Relaxed structures from a DFT study of the threading screw (c-type) dislocation in GaN (P63mc)

They can include metastable forms and reference structures, such as a clean host or a free molecule. Learned potentials proposed many of the starting structures, and made any amorphous part.

A clean dipole's atoms and cell (168 Ga and 168 N atoms), relaxed in r2SCAN:
336
Lattice="17.5388 -19.3429 2.5874 20.759 19.3429 -2.592 0 0 5.1837" pbc="T T T"
N 14.149 11.969 -1.525
N 23.666 11.983 -1.368
N 17.323 11.978 -1.316
N 20.494 11.982 -1.263
Ga 10.903 10.135 -1.214
N 18.902 14.759 -1.115
N 22.077 14.759 -1.129
Ga 12.522 7.405 -0.992
Ga 26.877 10.122 -1.044
Ga 25.281 7.371 -0.89
Ga 14.114 10.132 -0.904
Ga 23.688 10.131 -0.781
Ga 25.285 12.884 -0.799
N 20.469 17.532 -0.844
Ga 15.713 7.383 -0.738
Ga 22.092 7.371 -0.674
Ga 17.307 10.132 -0.71
Ga 20.497 10.131 -0.666
Ga 15.709 12.887 -0.732
Ga 23.687 4.612 -0.606
Ga 18.899 7.371 -0.628
Ga 18.9 12.891 -0.594
Ga 22.091 12.89 -0.616
Ga 17.299 4.616 -0.505
Ga 20.489 4.613 -0.475
Ga 23.679 15.642 -0.467
Ga 17.298 15.65 -0.45
Ga 20.489 15.65 -0.391
Ga 18.88 1.854 -0.213
Ga 22.059 1.854 -0.231
N 31.693 1.954 -0.13
N 33.255 4.67 0.029
Ga 1.318 0.912 0.094
Ga 4.513 0.919 0.115
Ga 36.434 0.907 0.111
Ga 14.119 -0.894 0.153
Ga 23.66 -0.921 0.155
Ga 33.267 0.896 0.201
Ga 26.851 -0.935 0.311
Ga 7.705 0.935 0.258
N 9.33 -2.09 0.373
N 7.773 4.619 0.367
N 30.04 4.701 0.396
N 28.469 2.091 0.453
Ga 34.855 3.677 0.475
Ga 6.106 3.681 0.644
N 9.348 7.373 0.607
Ga 12.552 -3.785 0.682
Ga 25.25 -3.682 0.705
Ga 10.969 -1.441 0.665
Ga 30.115 1.447 0.735
N 9.463 1.881 0.747
N 28.42 7.395 0.704
N 10.943 10.128 0.744
N 28.612 -1.882 0.817
Ga 31.706 3.787 0.752
N 7.627 -4.643 0.86
N 10.954 4.623 0.901
N 26.781 4.648 0.945
N 26.835 10.149 0.913
Ga 10.925 -6.493 1.009
N 30.098 -4.624 0.982
Ga 7.702 6.447 1.04
N 12.545 7.376 0.963
Ga 26.841 -6.444 1.139
Ga 30.082 6.494 1.114
N 25.234 7.386 1.065
N 14.144 10.119 1.051
Ga 9.318 -3.778 1.171
N 15.727 7.358 1.216
N 17.322 10.126 1.244
N 23.66 10.148 1.175
N 15.746 12.882 1.222
N 25.251 12.922 1.159
N 4.492 -4.587 1.294
N 33.273 -4.593 1.322
Ga 9.286 3.701 1.313
Ga 28.471 3.78 1.254
N 14.13 4.594 1.264
N 18.899 7.356 1.327
N 22.071 7.364 1.282
N 20.491 10.136 1.288
N 22.078 12.915 1.339
Ga 7.713 -6.473 1.434
Ga 28.429 -3.7 1.39
N 31.699 -1.799 1.448
N 12.552 1.8 1.39
N 23.648 4.59 1.353
Ga 28.473 9.221 1.361
N 18.91 12.909 1.361
N 5.992 -1.829 1.538
N 17.301 4.581 1.452
N 20.477 4.583 1.482
Ga 10.906 6.473 1.454
Ga 26.872 6.474 1.54
N 17.33 15.682 1.507
N 23.665 15.688 1.489
Ga 30.048 -6.47 1.553
N 25.143 1.832 1.592
Ga 12.506 9.22 1.555
Ga 26.881 11.973 1.595
N 20.495 15.684 1.565
N 2.861 -1.814 1.696
N 34.839 -1.803 1.711
N 15.694 1.803 1.677
N 18.864 1.81 1.744
N 22.015 1.813 1.725
Ga 25.281 9.22 1.687
Ga 14.126 11.943 1.705
Ga 12.501 3.694 1.822
Ga 14.103 6.459 1.784
Ga 15.71 9.204 1.808
Ga 6.12 -3.72 1.87
Ga 31.646 -3.693 1.888
Ga 25.275 3.721 1.936
Ga 23.684 6.459 1.867
Ga 18.902 9.205 1.924
Ga 22.093 9.213 1.885
Ga 17.314 11.956 1.913
Ga 23.69 11.975 1.86
Ga 30.056 -0.924 2.038
Ga 10.91 0.924 1.976
Ga 17.298 6.448 1.969
Ga 20.491 6.451 2.001
Ga 20.499 11.969 1.966
N 14.067 -0.981 2.114
N 17.265 -0.961 2.053
N 20.44 -0.963 2.063
N 23.589 -0.983 2.11
N 1.291 0.961 2.051
N 4.443 0.982 2.07
N 7.488 1.032 2.117
N 36.413 0.961 2.07
Ga 15.69 3.694 2.1
Ga 18.903 14.726 2.112
Ga 22.091 14.729 2.098
N 26.628 -1.028 2.168
N 33.216 0.982 2.162
Ga 18.884 3.691 2.198
Ga 22.075 3.699 2.16
N 18.874 -3.719 2.337
N 15.671 -14.719 2.444
N 18.871 -14.72 2.416
N 15.677 -3.717 2.393
N 22.067 -3.733 2.414
Ga 4.401 -0.92 2.422
Ga 33.235 -0.934 2.417
Ga 7.22 -0.715 2.4
Ga 14.087 0.936 2.37
N 34.828 3.718 2.432
Ga 20.487 17.488 2.383
N 22.081 -14.711 2.55
N 17.279 -6.467 2.539
N 10.848 -1.074 2.479
Ga 1.287 -0.927 2.471
Ga 36.42 -0.931 2.48
Ga 26.377 0.72 2.451
Ga 17.272 0.932 2.464
Ga 20.438 0.926 2.484
Ga 23.552 0.918 2.462
N 30 1.075 2.547
N 17.277 -11.971 2.571
N 20.479 -11.969 2.622
N 18.879 -9.22 2.614
N 20.478 -6.475 2.564
N 12.483 -3.731 2.633
N 6.125 3.777 2.601
N 14.083 -11.953 2.676
N 15.683 -9.218 2.652
N 22.081 -9.225 2.729
N 14.082 -6.475 2.67
N 23.675 -6.486 2.746
N 25.267 -3.778 2.662
N 31.637 3.733 2.702
N 23.689 -11.97 2.839
N 12.478 -9.208 2.841
Ga 15.68 -1.826 2.818
Ga 18.855 -1.836 2.786
Ga 22.017 -1.844 2.83
Ga 2.873 1.842 2.802
N 10.879 -11.933 2.929
Ga 34.831 1.827 2.853
Ga 6.028 1.88 2.918
Ga 17.274 -15.669 2.973
Ga 20.46 -15.667 3.011
N 25.285 -9.218 2.989
N 10.87 -6.463 2.965
Ga 25.172 -1.879 2.968
N 7.748 6.464 2.999
N 26.885 -6.466 3.099
Ga 17.283 -4.599 3.057
Ga 20.462 -4.605 3.073
N 9.235 -3.708 3.11
Ga 12.513 -1.826 3.05
Ga 31.665 1.828 3.112
N 30.028 6.467 3.07
Ga 15.689 -12.902 3.202
Ga 18.872 -12.904 3.174
N 9.267 -9.198 3.155
Ga 18.875 -7.369 3.209
Ga 14.11 -4.612 3.196
Ga 23.639 -4.616 3.241
N 28.392 3.711 3.193
Ga 22.055 -12.897 3.309
Ga 17.285 -10.139 3.25
Ga 20.465 -10.136 3.293
Ga 15.699 -7.372 3.257
Ga 22.055 -7.374 3.316
N 28.519 -3.792 3.33
N 9.379 3.79 3.255
Ga 33.265 4.614 3.256
N 28.431 9.207 3.319
Ga 12.514 -12.863 3.382
Ga 14.103 -10.126 3.362
N 7.665 -6.434 3.393
N 10.964 6.491 3.41
Ga 23.652 -10.134 3.487
Ga 12.508 -7.368 3.462
N 30.101 -6.494 3.509
Ga 10.905 -4.607 3.539
N 26.828 6.44 3.498
N 12.548 9.223 3.511
Ga 10.912 -10.113 3.611
Ga 25.242 -7.372 3.576
Ga 7.677 4.624 3.59
Ga 30.061 4.608 3.624
N 25.247 9.204 3.643
N 26.832 11.964 3.551
Ga 26.817 -4.622 3.669
Ga 9.299 -1.85 3.701
N 14.149 6.46 3.74
Ga 26.841 -10.129 3.805
Ga 9.312 -7.365 3.805
N 31.729 -3.725 3.842
N 6.072 -3.633 3.831
N 11.104 1.069 3.833
Ga 28.448 1.85 3.777
N 12.589 3.724 3.776
N 23.658 6.425 3.824
Ga 9.299 7.383 3.833
N 15.736 9.209 3.762
N 22.078 9.204 3.84
N 30.246 -1.071 3.894
N 25.232 3.635 3.896
N 17.318 6.431 3.924
Ga 28.472 7.367 3.93
N 18.907 9.203 3.879
Ga 28.437 -7.378 3.951
N 20.489 6.429 3.956
Ga 7.72 -4.609 4.087
Ga 9.718 2.164 4.114
N 15.73 3.662 4.057
N 22.067 3.655 4.116
Ga 10.965 4.709 4.133
Ga 30.108 -4.708 4.214
Ga 28.866 -2.168 4.186
N 7.598 -0.797 4.214
N 18.897 3.658 4.153
Ga 26.876 4.61 4.172
N 26.753 0.798 4.267
N 14.164 0.872 4.327
N 1.31 -0.888 4.425
N 4.482 -0.884 4.373
N 33.306 -0.87 4.373
N 36.444 -0.889 4.435
N 17.303 0.89 4.419
N 20.467 0.886 4.438
N 23.639 0.882 4.413
Ga 4.531 -4.612 4.518
Ga 14.125 4.651 4.492
Ga 33.27 -4.649 4.551
Ga 12.569 1.905 4.634
N 18.874 -1.872 4.742
Ga 31.715 -1.903 4.693
Ga 6.116 -1.866 4.78
N 15.686 -1.873 4.777
N 22.066 -1.88 4.786
N 2.914 1.877 4.758
Ga 25.268 1.865 4.834
N 34.83 1.876 4.812
N 17.266 -15.626 4.929
Ga 2.907 -1.856 4.922
N 25.272 -1.919 4.908
Ga 34.851 -1.86 4.935
N 6.122 1.916 4.857
Ga 15.705 1.861 4.901
N 20.462 -15.613 4.968
N 17.281 -4.624 5.013
N 20.481 -4.627 5.03
N 12.55 -1.95 4.991
N 18.875 -12.874 5.129
N 15.676 -12.878 5.157
N 17.283 -10.13 5.204
N 20.48 -10.123 5.247
N 15.69 -7.388 5.211
N 18.882 -7.375 5.164
N 14.106 -4.665 5.151
N 23.69 -4.637 5.201
N 12.476 -12.864 5.336
N 22.074 -12.86 5.264
N 14.083 -10.129 5.315
N 22.086 -7.38 5.272
Ga 17.285 -0.906 5.278
Ga 20.466 -0.913 5.29
Ga 17.249 -17.508 5.379
N 23.687 -10.128 5.444
N 12.486 -7.4 5.416
N 25.294 -7.379 5.535
N 10.89 -4.696 5.493
Ga 18.86 -14.742 5.644
N 10.872 -10.126 5.567
N 26.919 -4.622 5.63
Ga 15.702 -3.675 5.62
Ga 18.88 -3.676 5.564
Ga 22.064 -3.679 5.64
Ga 15.681 -14.746 5.671
Ga 22.037 -14.727 5.775
Ga 17.28 -11.98 5.8
N 26.887 -10.132 5.763
Ga 18.875 -9.208 5.843
N 9.263 -7.386 5.763
Ga 17.289 -6.442 5.768
Ga 20.471 -6.443 5.792
Ga 14.102 -11.976 5.906
Ga 20.458 -11.971 5.85
Ga 15.698 -9.218 5.882
N 28.489 -7.376 5.909
Ga 14.116 -6.477 5.9
Ga 22.06 -9.21 5.958
Ga 23.654 -6.446 5.974
Ga 23.645 -11.969 6.064
Ga 12.511 -9.227 6.07
Ga 10.907 -11.972 6.157
Ga 25.248 -9.206 6.216
Ga 9.31 -9.22 6.381
N 17.26 -17.473 7.335

A clean dipole's atoms and cell (168 Ga and 168 N atoms), relaxed in r2SCAN:
336
Lattice="17.4504 -19.3544 2.5918 20.655 19.3544 -2.5919 0 0 5.1837" pbc="T T T"
N 14.592 11.957 -1.552
N 24.063 11.981 -1.404
N 17.756 11.973 -1.349
N 20.909 11.995 -1.298
N 16.182 14.726 -1.312
Ga 11.373 10.122 -1.22
N 19.326 14.779 -1.153
N 22.498 14.781 -1.174
Ga 27.268 10.128 -1.053
Ga 25.68 7.374 -0.915
Ga 14.554 10.123 -0.926
N 20.914 17.557 -0.869
Ga 16.139 7.366 -0.767
Ga 24.087 10.135 -0.81
Ga 16.146 12.879 -0.767
Ga 25.678 12.883 -0.838
Ga 19.321 7.364 -0.662
Ga 22.499 7.373 -0.711
Ga 17.735 10.129 -0.74
Ga 20.909 10.142 -0.7
Ga 22.503 12.91 -0.655
Ga 19.32 12.909 -0.63
Ga 17.719 4.599 -0.54
Ga 20.916 4.6 -0.518
Ga 17.72 15.666 -0.494
Ga 20.914 15.671 -0.429
Ga 19.316 1.849 -0.237
N 6.542 2.078 -0.086
N 32.085 2.08 -0.028
N 5.023 4.688 0.018
Ga 1.848 0.905 0.103
Ga 36.78 0.905 0.119
N 33.606 4.69 0.076
Ga 14.555 -0.968 0.182
Ga 24.073 -0.968 0.228
Ga 5.021 0.968 0.182
Ga 33.608 0.968 0.228
N 8.239 4.678 0.389
Ga 22.484 -3.687 0.509
Ga 11.505 -1.043 0.501
Ga 8.071 1.043 0.501
N 30.392 4.682 0.469
Ga 27.12 -1.042 0.565
Ga 30.561 1.042 0.565
N 9.826 7.402 0.602
N 9.757 -1.979 0.659
N 28.869 -1.98 0.727
N 9.819 1.979 0.658
N 28.812 1.98 0.727
N 28.811 7.409 0.718
N 11.414 10.148 0.735
Ga 13.006 -3.78 0.763
Ga 25.617 -3.779 0.829
Ga 6.569 3.78 0.763
Ga 32.064 3.779 0.829
N 8.16 -4.657 0.854
N 30.462 -4.662 0.935
N 11.416 4.657 0.854
N 27.219 4.662 0.935
N 13.001 7.388 0.941
N 27.23 10.162 0.902
N 25.639 7.397 1.04
N 14.584 10.147 1.029
Ga 11.387 -6.487 1.058
Ga 8.188 6.487 1.058
N 24.062 10.16 1.144
N 25.652 12.933 1.119
Ga 27.232 -6.486 1.157
N 4.987 -4.622 1.222
N 14.588 4.622 1.222
Ga 30.449 6.486 1.157
N 16.167 7.373 1.187
N 22.474 7.381 1.243
N 17.747 10.147 1.214
N 16.165 12.925 1.189
Ga 9.817 -3.761 1.268
Ga 28.806 -3.761 1.344
N 6.539 -1.926 1.257
N 32.086 -1.929 1.316
N 13.037 1.926 1.257
N 25.595 1.929 1.315
Ga 9.758 3.761 1.268
Ga 28.875 3.761 1.344
N 24.048 4.628 1.28
N 19.322 7.359 1.294
N 20.901 10.157 1.255
N 19.324 12.936 1.326
N 22.489 12.939 1.3
Ga 8.208 -6.486 1.434
N 17.733 4.573 1.418
N 20.905 4.575 1.439
Ga 11.367 6.486 1.434
Ga 28.857 9.232 1.372
Ga 30.412 -6.488 1.532
Ga 8.227 -1.032 1.516
Ga 11.348 1.032 1.516
Ga 27.269 6.488 1.532
Ga 12.963 9.226 1.539
N 17.738 15.717 1.464
N 20.91 15.707 1.527
N 3.444 -1.793 1.641
Ga 30.399 -1.033 1.58
Ga 27.282 1.033 1.58
N 16.131 1.792 1.641
Ga 27.273 11.986 1.578
Ga 6.625 -3.75 1.746
N 35.18 -1.794 1.674
N 19.317 1.797 1.722
N 22.501 1.794 1.674
Ga 12.951 3.75 1.745
Ga 25.677 9.231 1.666
Ga 14.55 11.98 1.677
Ga 31.999 -3.752 1.812
Ga 25.682 3.752 1.811
Ga 14.552 6.472 1.754
Ga 24.084 6.476 1.825
Ga 16.144 9.219 1.782
Ga 24.091 11.988 1.825
Ga 17.727 6.444 1.936
Ga 19.321 9.212 1.892
Ga 22.495 9.225 1.852
Ga 17.731 11.981 1.881
Ga 20.91 11.991 1.93
Ga 16.132 14.744 1.919
Ga 20.911 6.446 1.962
Ga 3.453 -3.687 2.06
N 14.484 -0.979 2.138
N 17.711 -0.964 2.062
N 20.918 -0.964 2.079
N 1.865 0.964 2.062
N 5.092 0.979 2.138
N 36.762 0.964 2.079
Ga 16.123 3.687 2.06
Ga 22.511 3.688 2.097
Ga 19.314 14.755 2.074
Ga 22.511 14.756 2.052
N 24.144 -0.978 2.184
N 33.537 0.978 2.184
Ga 19.317 3.683 2.163
Ga 5.066 -0.944 2.298
Ga 33.56 -0.945 2.344
Ga 14.51 0.944 2.298
Ga 24.121 0.946 2.344
N 16.109 -3.707 2.428
N 19.313 -3.709 2.367
Ga 1.859 -0.931 2.448
Ga 17.716 0.931 2.448
Ga 20.915 17.506 2.355
N 16.118 -14.727 2.475
N 19.305 -14.728 2.454
N 22.515 -3.708 2.465
Ga 36.767 -0.931 2.465
Ga 20.914 0.931 2.464
N 17.714 -11.973 2.604
N 19.305 -9.209 2.644
N 17.714 -6.455 2.572
N 20.906 -6.457 2.598
N 14.536 -11.953 2.711
N 20.891 -11.954 2.654
N 16.125 -9.211 2.685
N 14.523 -6.457 2.711
N 12.899 -3.688 2.7
N 6.676 3.688 2.7
N 22.495 -9.21 2.758
N 24.098 -6.456 2.782
N 25.724 -3.687 2.765
Ga 16.116 -1.815 2.841
Ga 19.313 -1.824 2.803
Ga 3.46 1.815 2.841
N 31.957 3.687 2.765
N 24.089 -11.951 2.866
N 12.935 -9.207 2.876
Ga 22.51 -1.814 2.874
Ga 35.171 1.815 2.874
Ga 17.714 -15.685 3.003
N 11.34 -11.947 2.966
N 25.684 -9.207 3.006
N 11.337 -6.443 3.014
N 8.239 6.443 3.014
Ga 14.542 -15.667 3.101
Ga 20.886 -15.667 3.063
N 27.283 -6.446 3.113
Ga 17.719 -4.587 3.09
Ga 20.901 -4.587 3.11
N 30.398 6.446 3.113
Ga 16.134 -12.911 3.235
Ga 19.301 -12.911 3.21
N 9.75 -9.198 3.175
Ga 19.306 -7.359 3.241
N 9.744 -3.638 3.227
Ga 12.932 -1.79 3.151
Ga 25.695 -1.788 3.209
Ga 6.643 1.79 3.152
Ga 31.986 1.788 3.209
N 9.831 3.638 3.227
N 9.825 9.198 3.175
Ga 22.458 -12.871 3.35
Ga 17.721 -10.14 3.283
Ga 20.883 -10.126 3.324
Ga 16.139 -7.364 3.294
Ga 22.477 -7.361 3.349
Ga 14.543 -4.591 3.252
Ga 24.079 -4.589 3.31
N 28.877 -3.64 3.302
N 28.804 3.64 3.302
Ga 5.033 4.591 3.252
Ga 33.602 4.589 3.31
N 28.816 9.206 3.326
Ga 12.976 -12.873 3.421
Ga 14.556 -10.13 3.396
N 8.165 -6.428 3.392
N 11.411 6.428 3.391
Ga 24.058 -10.122 3.514
Ga 12.967 -7.368 3.504
N 30.451 -6.435 3.489
N 8.149 -0.816 3.46
N 30.476 -0.819 3.524
N 11.427 0.816 3.46
N 27.205 0.819 3.524
N 27.23 6.435 3.489
N 13.001 9.193 3.494
N 27.229 11.967 3.533
Ga 11.38 -10.127 3.644
Ga 25.651 -7.364 3.603
Ga 11.382 -4.599 3.625
Ga 8.194 4.599 3.625
N 25.646 9.207 3.621
Ga 27.24 -4.597 3.705
N 6.588 -3.639 3.709
N 11.352 -0.655 3.695
N 8.223 0.654 3.695
N 12.987 3.638 3.709
Ga 30.441 4.597 3.705
N 14.578 6.421 3.71
N 16.168 9.194 3.736
Ga 27.234 -10.122 3.812
Ga 9.795 -7.37 3.832
N 32.03 -3.643 3.774
N 27.274 -0.652 3.76
N 30.407 0.651 3.76
N 25.651 3.643 3.774
N 24.066 6.429 3.781
Ga 9.78 7.37 3.832
N 19.33 9.198 3.847
N 22.483 9.207 3.806
Ga 28.823 -7.371 3.948
Ga 9.727 -1.815 3.897
Ga 9.849 1.815 3.897
N 17.742 6.415 3.892
N 20.907 6.418 3.917
Ga 28.858 7.371 3.948
N 3.427 -3.635 4.019
Ga 28.898 -1.816 3.965
Ga 28.783 1.816 3.965
N 16.148 3.635 4.019
Ga 8.219 -4.607 4.087
N 19.321 3.648 4.119
N 22.493 3.637 4.056
Ga 11.357 4.607 4.087
Ga 30.403 -4.61 4.167
Ga 27.278 4.61 4.167
Ga 12.958 7.368 4.17
N 5.006 -0.819 4.278
N 33.614 -0.82 4.324
N 14.569 0.819 4.278
N 24.067 0.82 4.323
N 1.846 -0.885 4.405
N 36.774 -0.885 4.421
N 17.73 0.884 4.405
N 20.907 0.885 4.421
Ga 5.039 -4.606 4.452
Ga 6.61 -1.831 4.492
Ga 32.015 -1.834 4.55
Ga 12.966 1.831 4.492
Ga 25.666 1.834 4.55
Ga 14.536 4.606 4.452
Ga 24.099 4.61 4.511
N 16.141 -1.886 4.799
N 19.316 -1.867 4.761
N 22.491 -1.887 4.832
N 3.434 1.886 4.799
N 35.19 1.887 4.832
Ga 3.466 -1.834 4.864
Ga 35.159 -1.835 4.897
Ga 16.11 1.834 4.864
Ga 22.522 1.835 4.897
N 17.713 -15.645 4.959
N 20.917 -15.647 5.02
N 17.721 -4.626 5.046
N 14.511 -15.647 5.057
N 20.907 -4.627 5.067
N 13.034 -2.078 5.097
N 16.119 -12.897 5.19
N 19.312 -12.899 5.164
N 17.721 -10.146 5.236
N 16.135 -7.401 5.246
N 19.312 -7.381 5.196
N 14.552 -4.688 5.201
N 25.596 -2.08 5.156
N 22.503 -12.897 5.303
N 14.531 -10.145 5.349
N 20.901 -10.143 5.277
N 22.49 -7.401 5.303
N 24.075 -4.69 5.259
Ga 17.727 -0.905 5.286
Ga 20.901 -0.905 5.303
Ga 17.713 -17.53 5.395
N 12.928 -12.898 5.374
N 24.091 -10.148 5.468
N 12.937 -7.403 5.458
N 11.342 -10.147 5.598
N 25.686 -7.407 5.558
N 11.337 -4.678 5.573
Ga 19.312 -3.67 5.595
Ga 16.125 -14.767 5.702
Ga 19.307 -14.767 5.681
N 27.288 -4.682 5.653
Ga 16.14 -3.687 5.655
Ga 17.72 -11.996 5.833
N 9.75 -7.402 5.786
Ga 17.725 -6.443 5.801
Ga 20.892 -6.443 5.827
Ga 14.549 -11.994 5.941
Ga 20.887 -11.99 5.885
Ga 16.143 -9.228 5.916
Ga 19.305 -9.214 5.875
N 28.87 -7.409 5.902
Ga 14.568 -6.483 5.942
Ga 22.47 -9.224 5.988
Ga 24.05 -6.481 6.013
Ga 24.059 -11.986 6.096
Ga 12.968 -9.232 6.106
Ga 11.375 -11.991 6.195
Ga 25.646 -9.227 6.235
Ga 9.792 -9.232 6.404
N 17.709 -17.487 7.353
